Relaxed crystal structures

Sc2Ni4Pd2B (P4/mmm), relaxed in r2SCAN:
{"group": "P4/mmm", "cell": {"a": 3.927, "c": 7.504}, "sites": [["Sc", "2g", 0, 0, 0.2547], ["Ni", "2e", 0, 0.5, 0.5], ["Ni", "2h", 0.5, 0.5, 0.2459], ["Pd", "2f", 0, 0.5, 0], ["B", "1d", 0.5, 0.5, 0.5]]}

Pd2B (P-3m1), relaxed in PBEsol:
{"group": "P-3m1", "cell": {"a": 3.082, "c": 4.549}, "sites": [["Pd", "2d", "1/3", "2/3", 0.25], ["B", "1a", 0, 0, 0]]}

Mg3Zn5B (P-62m), relaxed in PBEsol:
{"group": "P-62m", "cell": {"a": 6.568, "c": 3.655}, "sites": [["Mg", "3g", 0.6139, 0, 0.5], ["Zn", "3f", 0.2285, 0, 0], ["Zn", "2c", "1/3", "2/3", 0], ["B", "1b", 0, 0, 0.5]]}

Pd6In2B (P4/mmm), relaxed in r2SCAN:
{"group": "P4/mmm", "cell": {"a": 4.204, "c": 7.784}, "sites": [["In", "2g", 0, 0, 0.237], ["Pd", "2e", 0, 0.5, 0.5], ["Pd", "2h", 0.5, 0.5, 0.2403], ["Pd", "2f", 0, 0.5, 0], ["B", "1d", 0.5, 0.5, 0.5]]}

Pd6Tl2B (Fm-3m), relaxed in PBEsol:
{"group": "Fm-3m", "cell": {"a": 8.189}, "sites": [["Tl", "8c", 0.25, 0.25, 0.25], ["Pd", "24e", 0.2541, 0, 0], ["B", "4a", 0, 0, 0]]}

Pt6In2B (Fm-3m), relaxed in PBEsol:
{"group": "Fm-3m", "cell": {"a": 8.186}, "sites": [["In", "8c", 0.25, 0.25, 0.25], ["Pt", "24e", 0.2561, 0, 0], ["B", "4a", 0, 0, 0]]}

Ni6Ga2B (Fm-3m), relaxed in r2SCAN:
{"group": "Fm-3m", "cell": {"a": 7.282}, "sites": [["Ga", "8c", 0.25, 0.25, 0.25], ["Ni", "24e", 0.2596, 0, 0], ["B", "4a", 0, 0, 0]]}

Y2Pd6B (Fm-3m), relaxed in PBEsol:
{"group": "Fm-3m", "cell": {"a": 8.282}, "sites": [["Y", "8c", 0.25, 0.25, 0.25], ["Pd", "24e", 0.2566, 0, 0], ["B", "4a", 0, 0, 0]]}
